Relaxed surfaces of Y2WO6 (P212121)

Miller indices refer to the conventional cell with roughly a = 5.2 Å, b = 9.0 Å, c = 9.9 Å. A slab's termination, or an adsorbate's site, needn't be the most stable one. Unless it was free, the lattice is the bulk crystal's, which may come from another functional.

A (120) slab (96 O, 16 W and 32 Y atoms), relaxed in r2SCAN+rVV10:
144
Lattice="9.8697 0 0 0 13.7754 0 0 0 29.073" pbc="T T F"
O 2.157 0.595 7.69
O 0.428 8.989 7.661
O 9.564 12.252 8.235
O 2.637 6.319 8.41
O 3.511 2.921 8.502
O 0.125 6.377 8.53
O 3.003 8.844 8.482
O 7.202 3.107 8.648
W 1.396 7.806 8.576
O 4.424 13.228 8.566
O 5.578 9.627 8.725
W 3.425 1.1 8.834
O 0.059 2.536 8.828
Y 3.709 10.963 8.888
Y 1.26 4.468 9.01
Y 0.332 0.196 9.107
O 6.376 5.968 9.068
Y 4.652 7.289 9.151
Y 9.551 10.531 9.335
Y 5.381 3.794 9.74
O 8.064 0.847 9.897
W 8.389 2.727 9.949
O 7.915 8.797 9.946
Y 8.195 6.48 10.03
O 1.839 11.341 9.961
O 7.481 11.385 9.951
Y 6.224 13.306 10.047
O 4.967 1.434 10.087
O 0.991 8.292 10.231
O 2.356 0.948 10.263
O 9.219 4.506 10.264
W 6.471 9.851 10.359
O 4.275 5.58 10.535
O 4.967 11.323 10.57
O 5.207 8.48 10.947
O 1.96 4.433 11.055
O 7.023 3.372 11.181
O 0.328 13.049 11.165
O 9.497 2.275 11.569
O 0.026 10.335 11.729
O 4.309 3.379 11.935
W 1.478 11.671 11.856
O 7.203 6.847 12.043
Y 3.749 1.153 12.128
W 3.378 5.111 12.14
O 5.627 13.513 12.147
O 9.773 6.445 12.202
O 3.085 6.97 12.29
O 2.59 10.215 12.292
O 6.677 10.161 12.268
O 2.92 12.781 12.267
Y 0.249 4.146 12.53
Y 1.238 8.339 12.453
Y 4.593 11.268 12.792
Y 9.545 0.541 12.881
Y 5.247 7.598 13.004
O 1.821 1.572 13.328
Y 6.248 3.478 13.304
O 7.559 1.577 13.447
O 4.843 5.359 13.415
O 7.863 12.794 13.381
W 8.371 6.682 13.526
O 2.241 4.79 13.591
O 8.091 4.803 13.578
Y 8.536 10.627 13.563
O 0.662 12.035 13.553
O 9.167 8.47 13.699
W 6.472 0.114 13.903
O 5.039 1.516 13.935
O 4.602 9.436 14.051
O 6.916 7.303 14.521
O 5.191 12.591 14.499
O 0.256 3.149 14.574
O 1.981 8.436 14.552
O 9.537 6.304 15.022
O 0.104 0.449 15.138
W 1.537 1.85 15.17
O 4.233 7.27 15.374
O 5.597 3.705 15.52
Y 3.602 5.113 15.51
W 3.436 9.058 15.547
O 3.156 10.937 15.495
O 7.176 10.949 15.482
O 2.624 0.388 15.626
O 6.755 0.393 15.745
O 2.928 2.946 15.692
O 9.778 10.381 15.658
Y 1.313 12.262 15.769
Y 0.312 8.142 16.069
Y 4.61 1.424 16.192
Y 9.528 4.472 16.281
Y 5.184 11.594 16.543
Y 6.173 7.401 16.62
O 7.854 2.959 16.806
O 7.525 5.525 16.781
O 1.742 5.579 16.805
O 8.02 8.77 16.783
Y 8.684 0.812 16.945
O 0.692 2.227 16.926
O 4.838 9.295 16.871
W 8.313 10.629 16.933
O 2.268 8.893 17.03
O 9.244 12.361 17.138
W 6.413 4.069 17.217
O 4.961 5.405 17.344
O 4.562 13.465 17.504
O 5.263 2.691 17.908
O 2.088 12.368 17.892
O 6.895 11.307 18.018
O 0.272 7.259 18.126
O 0.032 4.417 18.503
O 9.21 10.159 18.538
W 1.536 5.889 18.714
O 7.29 1.016 18.81
O 5.926 7.448 18.842
O 4.284 11.234 18.809
O 0.032 0.531 18.986
Y 1.289 2.434 19.026
Y 3.26 9.259 19.043
O 2.546 4.355 19.122
O 6.773 4.399 19.112
O 2.98 6.943 19.127
W 3.454 13.013 19.124
O 3.129 1.117 19.176
Y 0.446 11.946 19.333
Y 4.617 5.209 19.738
Y 9.587 8.451 19.922
Y 5.266 1.768 19.966
O 1.441 9.772 20.005
Y 6.195 11.272 20.063
W 8.36 0.865 20.239
Y 8.644 4.777 20.185
O 4.994 13.204 20.245
O 0.643 6.113 20.348
O 2.267 12.633 20.425
O 9.359 2.512 20.507
W 6.331 7.934 20.497
O 5.06 9.363 20.543
O 7.938 6.896 20.591
O 8.446 12.819 20.571
O 7.572 9.421 20.663
O 4.629 3.488 20.838
O 7.092 1.369 21.383
O 5.363 6.75 21.412

A (112) slab (96 O, 16 W and 32 Y atoms), relaxed in r2SCAN+rVV10 with the first 53 atoms held:
144
Lattice="10.4136 0 0 5.2058 13.3691 0 0 0 28.682" pbc="T T F"
O 3.962 8.329 12.203
O 6.561 1.734 12.294
W 9.045 10.387 12.285
O 4.955 3.908 12.466
Y 5.713 9.785 12.579
O 8.934 0.351 12.719
O 3.785 1.648 12.722
Y 4.89 6.21 12.74
Y 12.156 8.386 12.733
O 9.939 11.959 12.663
Y 12.033 12.861 12.777
Y 8.607 2.695 13.024
Y 8.563 7.262 12.968
O 7.517 11.167 13.061
O 12.436 10.62 13.236
O 1.01 0.275 13.368
W 11.574 5.144 13.543
O 10.707 6.869 13.467
W 5.275 2.456 13.649
O 2.783 6.23 13.601
O 1.884 3.424 13.796
O 9.809 4.504 13.838
O 6.228 7.906 13.755
O 9.365 9.34 13.838
Y 8.36 13.182 13.804
O 4.511 10.759 14.307
O 5.489 0.655 14.375
O 6.803 3.299 14.357
O 7.932 6.349 14.893
O 12.931 8.693 14.877
O 12.961 12.516 14.936
Y 15.181 13.05 14.945
O 5.156 5.931 15.016
W 13.16 10.523 14.971
O 9.2 1.844 15.057
O 4.381 2.974 15.18
O 11.773 5.288 15.531
W 6.442 7.346 15.614
O 9.164 12.061 15.623
O 2.352 0.867 15.795
Y 3.11 6.744 15.908
O 7.336 8.917 15.992
O 11.537 10.678 16.048
Y 2.287 3.169 16.069
Y 9.553 5.344 16.062
Y 9.43 9.82 16.106
O 6.388 11.976 16.051
Y 5.96 4.22 16.296
O 4.914 8.126 16.389
Y 11.21 13.022 16.352
O 9.833 7.579 16.565
O 14.026 10.602 16.697
O 8.105 3.828 16.795
O 4.249 3.669 7.506
O 2.567 1.492 8.066
O 13.246 12.459 8.145
O 2.49 5.177 8.428
O 4.146 7.833 8.387
O 10.565 12.014 8.382
W 2.834 3.215 8.526
Y 4.733 5.724 8.492
O 9.556 8.802 8.701
O 6.732 11.353 8.761
O 9.183 4.831 9.026
O 7.399 1.532 9.133
W 11.863 13.134 9.103
O 7.161 6.98 9.208
Y 4.601 11.456 9.304
Y 8.355 12.87 9.255
O 11.502 3.336 9.403
O 6.355 4.572 9.368
Y 7.623 9.303 9.4
Y 10.99 9.968 9.538
Y 9.374 2.609 9.606
O 5.059 0.741 9.738
Y 11.166 5.762 9.745
O 13.338 9.897 9.653
O 9.899 0.322 9.892
O 3.69 3.17 10.113
W 3.78 8.256 10.114
W 7.824 5.594 10.172
O 5.364 9.33 10.284
Y 5.915 2.712 10.44
O 12.355 7.685 10.438
O 8.922 10.986 10.423
O 4.332 6.431 10.502
O 12.241 12.283 10.631
O 1.926 0.422 10.985
O 8.069 3.635 11.038
O 9.337 6.434 10.972
O 5.102 11.733 11.514
W 0.139 0.183 11.647
O 10.36 2.185 11.639
O 10.544 9.396 11.61
Y 2.143 2.69 11.692
O 11.784 4.88 11.709
O 7.761 9.004 11.666
O 6.991 5.975 11.82
W 8.909 2.097 16.882
O 10.614 3.177 16.921
W 7.87 12.794 16.983
O 7.16 1.491 17.143
O 3.671 4.875 17.092
O 6.776 6.265 17.148
Y 5.734 10.088 17.094
O 9.657 0.381 17.177
O 4.164 0.305 17.694
O 12.352 7.672 17.717
O 8.057 10.937 17.663
Y 12.479 9.995 18.131
O 10.289 9.509 18.241
O 2.649 2.86 18.286
O 10.193 5.658 18.329
O 5.539 3.585 18.351
W 10.413 7.484 18.437
O 11.737 12.093 18.37
O 6.919 13.154 18.509
O 9.155 2.331 18.837
W 3.87 4.325 19.009
O 3.909 9.238 19.047
O 6.442 9.156 19.001
Y 11.059 3.561 19.142
Y 7.053 6.215 19.343
O 8.766 7.732 19.333
Y 10.002 0.284 19.467
O 4.79 5.942 19.509
Y 7.009 2.504 19.613
O 2.298 5.203 19.577
Y 8.565 10.103 19.618
Y 3.229 1.121 19.713
Y 3.099 7.366 19.901
O 11.368 7.817 19.995
O 7.795 0.341 20.08
O 9.498 12.135 20.052
W 11.354 12.677 20.082
O 1.067 1.703 20.238
O 7.623 4.46 20.164
O 4.808 11.48 20.178
O 5.41 1.033 20.43
O 3.963 3.227 20.414
W 5.356 9.771 20.417
O 11.891 11.426 21.151
O 6.929 10.078 21.255
O 4.519 8.518 21.402

A (010) slab (48 O, 8 W and 16 Y atoms), relaxed in r2SCAN+rVV10:
72
Lattice="5.2063 0 0 0 9.8697 0 0 0 32.7858" pbc="T T F"
O 0.453 9.397 8.129
O 3.39 2.072 8.168
O 3.414 8.247 8.351
O 1.568 4.246 8.656
Y 2.364 0.277 8.823
O 4.09 4.653 8.838
Y 2.701 6.261 8.988
O 0.634 6.836 9.203
W 2.899 3.265 9.422
W 4.964 8.436 9.502
O 1.728 1.956 10.164
O 3.92 9.774 10.467
Y 0.133 5 10.61
O 1.177 9.104 10.636
O 3.888 7.169 10.681
O 4.219 3.013 10.857
O 2.311 4.825 10.927
Y 0.19 1.282 11.645
Y 2.802 8.576 12.203
O 4.839 5.196 12.753
O 1.574 2.638 12.895
O 1.692 6.728 12.931
O 3.799 0.662 13.14
Y 2.723 4.612 13.118
O 1.315 0.072 13.326
O 4.344 7.858 13.671
W 0.239 6.433 14.119
W 2.404 1.53 14.184
O 3.532 2.941 14.538
O 1.328 4.993 14.951
Y 5.102 9.536 15.069
O 4.028 5.621 15.164
O 0.956 1.784 15.392
O 1.015 7.54 15.422
O 3.026 0.303 15.545
Y 5.033 3.676 16.102
Y 2.43 6.193 16.683
O 0.422 9.567 17.241
O 3.618 2.329 17.364
O 3.56 8.086 17.394
O 1.425 4.248 17.622
Y 2.499 0.334 17.717
O 3.932 4.877 17.835
O 0.929 6.929 18.248
W 5.007 8.34 18.602
W 2.842 3.437 18.667
O 1.741 2.011 19.115
O 3.918 9.798 19.46
O 1.196 9.207 19.646
Y 0.12 5.258 19.668
O 4.295 3.141 19.854
O 4.177 7.232 19.891
O 2.236 4.674 20.033
Y 0.199 1.293 20.582
Y 2.793 8.588 21.141
O 4.914 5.045 21.859
O 1.616 6.857 21.929
O 3.78 0.765 22.15
O 1.284 2.701 22.105
Y 2.736 4.869 22.176
O 1.317 0.095 22.319
O 4.331 7.914 22.622
W 2.361 1.433 23.284
W 0.296 6.605 23.364
O 3.237 3.034 23.583
Y 0.098 3.609 23.798
O 1.487 5.217 23.947
Y 4.967 9.592 23.963
O 4.171 5.624 24.13
O 0.811 1.623 24.435
O 0.787 7.798 24.618
O 3.056 0.472 24.657

A (102) slab (72 O, 12 W and 24 Y atoms), relaxed in r2SCAN+rVV10 with the first 42 atoms held:
108
Lattice="9.0188 0 0 0 14.3469 0 0 0 26.1954" pbc="T T F"
Y 8.087 4.749 10.988
O 8.002 13.405 10.969
O 1.404 12.573 11.232
O 5.913 4.401 11.382
O 3.492 3.569 11.645
Y 3.578 12.225 11.626
O 5.526 10.593 11.786
O 5.766 7.653 11.901
W 4.466 8.993 12.145
O 8.205 11.176 12.246
O 3.252 0.062 12.297
Y 1.979 2.004 12.309
O 0.814 3.996 12.252
O 8.591 8.139 12.268
Y 2.531 5.634 12.355
O 5.757 1.094 12.455
W 0.044 12.961 12.548
O 3.106 10.286 12.603
O 0.427 0.403 12.802
O 3.262 7.756 12.94
Y 0.931 9.874 12.93
Y 5.441 3.322 13.266
O 7.772 5.44 13.255
O 4.937 12.792 13.394
W 4.553 0.234 13.647
O 7.615 2.909 13.592
O 1.247 12.101 13.741
Y 7.04 7.561 13.841
O 3.695 2.019 13.95
O 4.082 5.056 13.927
O 5.323 9.199 13.944
Y 6.488 11.192 13.886
O 7.762 13.134 13.899
W 8.975 4.203 14.05
O 1.257 5.542 14.295
O 1.017 2.602 14.409
Y 8.087 0.97 14.569
O 8.002 9.627 14.55
O 1.404 8.795 14.813
O 5.913 0.622 14.964
Y 3.578 8.446 15.208
O 3.492 14.137 15.227
O 4.813 11.991 7.144
O 1.236 2.126 7.525
O 2.62 13.877 8.177
O 5.06 0.248 8.281
Y 3.302 1.716 8.34
O 3.446 7.533 8.311
W 4.224 12.912 8.466
O 8.288 0.73 8.68
O 0.719 7.851 8.733
O 3.148 3.908 8.771
O 8.654 11.601 8.807
O 5.598 5.06 8.891
Y 2.029 5.957 8.906
O 0.266 4.145 9.034
Y 2.399 9.353 8.958
W 0.27 2.295 9.052
Y 0.664 13.257 9.243
O 3.151 11.592 9.356
Y 5.367 7.224 9.61
O 4.952 2.321 9.761
O 7.368 9.069 9.86
O 7.536 6.602 10
O 1.66 1.622 10.055
W 4.585 4.133 10.059
O 5.322 12.83 10.065
Y 6.508 0.717 10.181
O 4.079 8.97 10.345
Y 7.15 11.255 10.264
O 7.911 2.489 10.415
W 8.77 7.99 10.388
O 3.709 5.89 10.461
O 1.11 9.369 10.708
O 0.949 6.345 10.823
O 5.459 6.851 15.373
O 5.62 3.826 15.488
O 8.218 7.306 15.735
W 4.261 5.206 15.808
O 3.402 10.707 15.78
Y 2.641 1.94 15.932
O 8.588 4.226 15.851
Y 1.999 12.478 16.015
O 0.812 0.366 16.13
W 0.075 9.063 16.137
O 6.17 11.573 16.14
O 3.027 6.593 16.196
O 2.859 4.126 16.335
O 0.443 10.874 16.434
Y 0.858 5.972 16.585
O 7.66 1.604 16.84
Y 5.173 14.285 16.952
W 4.78 10.9 17.144
Y 6.908 3.843 17.238
O 4.775 9.051 17.161
Y 6.538 7.238 17.29
O 1.088 8.136 17.304
O 4.144 1.595 17.389
O 7.657 9.288 17.424
O 5.229 5.344 17.462
O 3.778 12.465 17.515
W 8.734 0.284 17.729
O 7.955 5.663 17.884
Y 7.811 11.48 17.855
O 0.551 12.948 17.914
O 7.13 13.666 18.019
O 5.745 11.069 18.67
O 0.303 1.205 19.051

A (001) slab (48 O, 8 W and 16 Y atoms), relaxed in r2SCAN+rVV10:
72
Lattice="5.2063 0 0 0 9.0188 0 0 0 35.3249" pbc="T T F"
O 5.154 4.959 7.178
O 1.142 8.537 8.293
O 1.352 3.097 8.79
W 5.187 4.319 8.767
O 4.101 2.83 9.121
Y 2.36 7.147 9.178
Y 0.244 0.93 9.472
O 3.86 5.4 9.679
O 1.136 5.343 9.984
O 3.949 8.337 10.277
Y 2.602 3.568 10.583
O 1.998 1.386 10.657
O 1.546 7.861 11.097
Y 5.005 6.55 11.566
W 2.882 0.166 11.786
O 4.199 1.478 11.974
O 3.489 4.956 12.263
O 1.489 3.351 12.562
O 3.75 7.906 12.893
O 1.745 0.5 13.214
O 0.922 5.809 13.421
W 2.376 4.595 13.686
Y 0.186 2.019 13.91
O 3.772 3.524 14.511
O 3.014 5.969 14.869
Y 2.508 8.148 14.853
O 1.29 3.735 15.129
O 3.922 0.867 15.27
Y 5.089 5.497 15.53
O 0.434 7.661 15.498
O 1.206 1.062 15.874
Y 2.788 2.572 16.467
W 5.008 0.003 16.711
O 3.564 7.806 16.973
O 4.283 4.135 17.192
O 1.02 5.801 17.51
O 4.187 1.292 17.814
O 0.923 8.644 18.133
O 1.642 3.297 18.352
W 0.199 4.512 18.614
Y 2.418 7.082 18.858
O 4.001 5.571 19.451
Y 0.117 0.987 19.795
O 4.772 3.152 19.826
O 1.284 5.376 20.055
O 3.916 8.244 20.196
O 2.192 1.459 20.456
Y 2.698 3.639 20.471
O 1.434 8.034 20.814
Y 5.02 6.529 21.415
W 2.831 0.086 21.639
O 4.284 1.3 21.904
O 3.462 5.01 22.11
O 1.456 3.397 22.432
O 3.717 7.86 22.763
O 1.717 0.447 23.062
O 1.007 5.987 23.35
W 2.325 4.675 23.539
Y 0.201 2.041 23.759
O 3.661 3.352 24.228
O 3.208 5.895 24.668
Y 2.604 8.077 24.742
O 1.257 3.828 25.048
O 4.071 0.833 25.341
O 1.347 0.89 25.645
Y 4.963 5.439 25.853
Y 2.847 2.638 26.147
O 1.105 7.34 26.204
O 3.854 7.606 26.535
W 0.019 8.828 26.558
O 4.064 4.028 27.032
O 0.052 0.449 28.147

A (102) slab (72 O, 12 W and 24 Y atoms), relaxed in r2SCAN+rVV10:
108
Lattice="9.0188 0 0 0 14.3469 0 0 0 27.9679" pbc="T T F"
O 3.92 12.474 7.591
O 1.397 2.038 8.427
O 5.231 0.187 9.06
O 6.124 11.828 9.147
O 3.59 7.457 9.22
W 4.541 12.737 9.173
Y 3.45 1.568 9.294
O 8.359 0.785 9.469
O 0.834 7.83 9.534
O 3.197 3.843 9.773
O 0.336 4.212 9.777
Y 2.107 5.905 9.816
Y 2.639 9.309 9.836
O 2.881 13.899 9.79
W 0.315 2.361 9.862
O 5.682 4.958 9.907
O 3.493 11.4 10.139
Y 0.861 13.673 10.309
Y 5.356 7.172 10.568
O 7.577 9.299 10.643
O 4.916 2.233 10.811
O 7.562 6.705 10.77
Y 6.505 0.632 11
O 1.552 1.605 11.004
O 7.915 2.571 11.136
W 4.606 4.073 11.05
W 8.829 8.062 11.116
Y 6.829 11.412 11.21
O 4.155 8.943 11.314
O 5.303 13.094 11.309
O 3.756 5.844 11.426
O 1.209 9.374 11.499
O 8.051 13.344 11.61
Y 8.102 4.77 11.695
O 0.998 6.314 11.667
O 1.414 12.536 12.044
O 5.992 4.282 12.346
Y 3.623 12.264 12.426
O 3.498 3.626 12.685
O 5.705 7.668 12.803
O 5.505 10.67 12.765
O 8.586 8.093 12.998
O 0.76 3.952 13.087
O 8.215 11.223 13.074
W 4.401 9.015 13.162
O 3.215 0.041 13.276
Y 2.041 2.017 13.273
Y 2.505 5.654 13.337
O 5.764 1.006 13.357
O 3.044 10.316 13.405
W 0.09 12.946 13.436
O 0.365 0.413 13.529
Y 0.872 9.796 13.697
O 3.217 7.782 13.887
O 7.727 5.414 14.081
Y 5.381 3.4 14.271
O 4.874 12.782 14.439
W 4.599 0.25 14.532
O 7.553 2.88 14.563
Y 7.015 7.542 14.631
O 1.255 12.19 14.611
Y 6.55 11.178 14.695
O 7.724 13.154 14.692
W 8.911 4.181 14.806
O 3.705 1.973 14.894
O 5.269 9.243 14.881
O 4.077 5.103 14.97
O 0.995 2.526 15.203
O 1.196 5.527 15.165
O 8.007 9.57 15.283
Y 8.133 0.932 15.542
O 1.483 8.913 15.621
O 5.924 0.66 15.924
O 5.507 6.882 16.301
Y 3.592 8.425 16.273
O 3.542 14.198 16.358
O 5.719 3.821 16.468
O 8.266 7.351 16.542
O 0.793 0.101 16.659
O 8.665 4.253 16.654
Y 2.32 1.783 16.758
O 3.405 10.624 16.832
W 4.32 5.133 16.852
W 0.097 9.123 16.918
O 6.061 11.591 16.964
Y 1.996 12.564 16.968
O 3.053 6.491 17.198
O 0.407 10.963 17.157
O 3.067 3.896 17.325
Y 0.846 6.023 17.4
Y 5.37 13.87 17.659
O 8.003 1.796 17.829
Y 7.148 3.887 18.132
O 1.172 8.237 18.061
W 4.824 10.834 18.106
Y 6.617 7.291 18.152
O 4.846 8.984 18.191
O 7.706 9.353 18.195
O 7.39 13.644 18.178
O 5.343 5.366 18.434
O 3.85 12.411 18.498
O 8.099 5.738 18.747
Y 7.959 11.627 18.674
W 0.031 0.458 18.795
O 1.615 1.367 18.82
O 0.721 13.008 18.908
O 5.906 11.158 19.541
O 8.43 0.721 20.377

A (120) slab (144 O, 24 W and 48 Y atoms), relaxed in r2SCAN+rVV10 with the first 72 atoms held:
216
Lattice="9.8697 0 0 0 13.7754 0 0 0 35.8902" pbc="T T F"
O 0.289 3.198 14.599
O 6.944 7.297 14.606
O 9.581 6.28 15.017
O 0.064 0.453 15.155
W 1.511 1.836 15.218
O 4.264 7.282 15.372
O 5.605 3.693 15.539
Y 3.67 5.087 15.474
W 3.423 9.041 15.493
O 3.15 10.921 15.529
O 7.259 10.878 15.479
O 9.806 10.374 15.628
O 2.61 0.377 15.675
O 6.72 0.432 15.71
O 2.926 2.937 15.664
Y 1.265 12.259 15.72
Y 0.336 8.161 16.021
Y 4.599 1.439 16.165
Y 9.534 4.461 16.317
Y 5.271 11.514 16.461
O 7.861 2.963 16.818
O 1.785 5.468 16.771
O 7.545 5.523 16.806
Y 6.2 7.416 16.761
O 0.671 2.207 16.943
O 4.871 9.301 16.853
Y 8.604 0.813 17.008
O 2.325 8.797 17.003
O 8.084 8.755 16.953
W 8.358 10.634 16.989
O 9.199 12.394 17.109
W 6.446 4.064 17.263
O 4.999 5.447 17.327
O 4.646 13.395 17.465
O 5.224 2.702 17.883
O 2.009 12.378 17.876
O 0.289 7.134 18.007
O 6.944 11.233 18.014
O 9.581 10.216 18.425
O 0.064 4.388 18.563
W 1.511 5.771 18.627
O 4.264 11.217 18.781
O 7.259 1.038 18.888
O 3.15 1.081 18.937
O 5.605 7.629 18.948
Y 3.67 9.022 18.882
W 3.423 12.976 18.902
O 9.806 0.534 19.037
Y 1.265 2.419 19.129
O 2.61 4.312 19.084
O 6.72 4.368 19.119
O 2.926 6.872 19.073
Y 0.336 12.096 19.429
Y 4.599 5.375 19.573
Y 9.534 8.396 19.726
Y 5.271 1.674 19.869
O 7.861 6.898 20.226
O 1.785 9.403 20.18
O 7.545 9.458 20.215
Y 6.2 11.351 20.17
O 4.871 13.237 20.262
W 8.358 0.794 20.397
Y 8.604 4.748 20.416
O 0.671 6.142 20.351
O 2.325 12.732 20.411
O 8.084 12.69 20.361
O 9.199 2.554 20.518
W 6.446 7.999 20.672
O 4.999 9.383 20.736
O 4.646 3.555 20.873
O 2.009 2.538 21.284
O 5.224 6.637 21.291
O 0.438 8.978 7.623
O 2.161 0.597 7.684
O 9.576 12.249 8.22
O 2.639 6.318 8.385
O 3.516 2.921 8.497
O 0.125 6.371 8.532
O 3.004 8.843 8.482
W 1.398 7.797 8.55
O 4.431 13.231 8.555
O 7.212 3.104 8.658
O 5.583 9.604 8.721
W 3.429 1.102 8.83
O 0.067 2.536 8.834
Y 3.724 10.955 8.864
Y 1.264 4.465 9.011
Y 0.333 0.198 9.097
O 6.39 5.972 9.097
Y 4.662 7.293 9.156
Y 9.557 10.523 9.31
Y 5.391 3.791 9.742
O 8.073 0.847 9.906
O 7.929 8.793 9.943
O 1.851 11.336 9.942
O 7.485 11.38 9.923
W 8.399 2.73 9.963
Y 6.229 13.311 10.034
O 4.966 1.435 10.085
Y 8.208 6.481 10.063
O 0.98 8.295 10.202
O 2.353 0.951 10.255
O 9.227 4.506 10.268
W 6.484 9.846 10.354
O 4.262 5.572 10.509
O 4.98 11.323 10.545
O 5.223 8.48 10.961
O 1.959 4.439 11.06
O 0.335 13.043 11.149
O 7.029 3.378 11.188
O 9.506 2.284 11.58
O 0.039 10.326 11.712
W 1.487 11.662 11.828
O 4.312 3.384 11.934
Y 3.72 1.161 12.132
W 3.386 5.118 12.128
O 7.209 6.872 12.085
O 5.618 13.514 12.134
O 9.764 6.441 12.21
O 2.925 12.773 12.249
O 3.108 6.979 12.283
O 2.597 10.208 12.279
O 6.695 10.174 12.252
Y 1.223 8.323 12.407
Y 0.259 4.157 12.553
Y 4.603 11.267 12.751
Y 9.561 0.536 12.881
Y 5.273 7.601 13.036
Y 6.248 3.472 13.314
O 1.798 1.534 13.358
O 7.558 1.571 13.416
O 4.864 5.363 13.406
O 7.868 12.791 13.379
O 0.667 12.042 13.531
O 2.266 4.802 13.586
O 8.081 4.802 13.591
W 8.365 6.675 13.572
Y 8.561 10.625 13.566
O 9.183 8.463 13.715
W 6.475 0.115 13.873
O 5.024 1.508 13.921
O 4.637 9.462 14.056
O 1.995 8.449 14.492
O 5.231 12.542 14.473
O 6.929 1.386 21.398
O 0.296 11.069 21.417
O 9.572 0.373 21.835
O 0.089 8.327 21.969
W 1.54 9.72 22.017
O 4.248 1.372 22.175
W 3.43 3.16 22.318
O 3.146 5.033 22.299
O 7.201 5.033 22.304
Y 3.626 12.985 22.324
O 5.601 11.568 22.359
O 9.799 4.472 22.484
O 2.623 8.264 22.474
O 6.733 8.301 22.532
O 2.933 10.82 22.511
Y 1.314 6.363 22.576
Y 0.338 2.235 22.854
Y 4.626 9.299 23.009
Y 9.538 12.344 23.139
Y 5.194 5.678 23.337
Y 6.158 1.512 23.483
O 8.043 2.856 23.607
O 7.86 10.837 23.641
O 1.76 13.437 23.638
O 7.532 13.403 23.612
O 4.829 3.395 23.68
O 2.274 2.963 23.805
W 8.321 4.717 23.762
Y 8.655 8.674 23.758
O 0.683 10.096 23.757
O 9.247 6.451 23.956
W 6.422 11.949 24.062
O 4.973 13.285 24.178
O 4.572 7.551 24.31
O 2.095 6.457 24.702
O 5.27 10.568 24.741
O 6.894 5.396 24.83
O 0.288 1.355 24.93
O 0.045 12.288 25.346
O 9.197 4.264 25.382
W 1.549 13.765 25.536
O 4.292 5.329 25.622
O 7.288 8.884 25.635
O 5.915 1.54 25.688
Y 3.273 3.355 25.827
O 0.032 8.4 25.805
O 2.994 1.042 25.947
W 3.464 7.105 25.928
Y 1.294 10.299 25.856
O 6.786 12.275 25.948
O 3.138 8.988 25.984
O 2.55 12.23 25.968
Y 0.456 6.044 26.149
Y 4.622 13.087 26.58
Y 9.596 2.542 26.735
O 1.455 3.863 26.793
Y 5.268 9.637 26.793
Y 6.199 5.37 26.879
Y 8.658 12.655 27.026
O 5.002 7.299 27.057
W 8.364 8.734 27.061
O 0.648 0.232 27.169
O 2.277 6.731 27.232
W 6.332 2.038 27.34
O 9.366 10.379 27.335
O 7.939 0.992 27.408
O 5.06 3.464 27.358
O 8.45 6.914 27.393
O 7.574 3.517 27.506
O 4.641 11.362 27.67
O 7.096 9.239 28.206
O 5.373 0.858 28.267
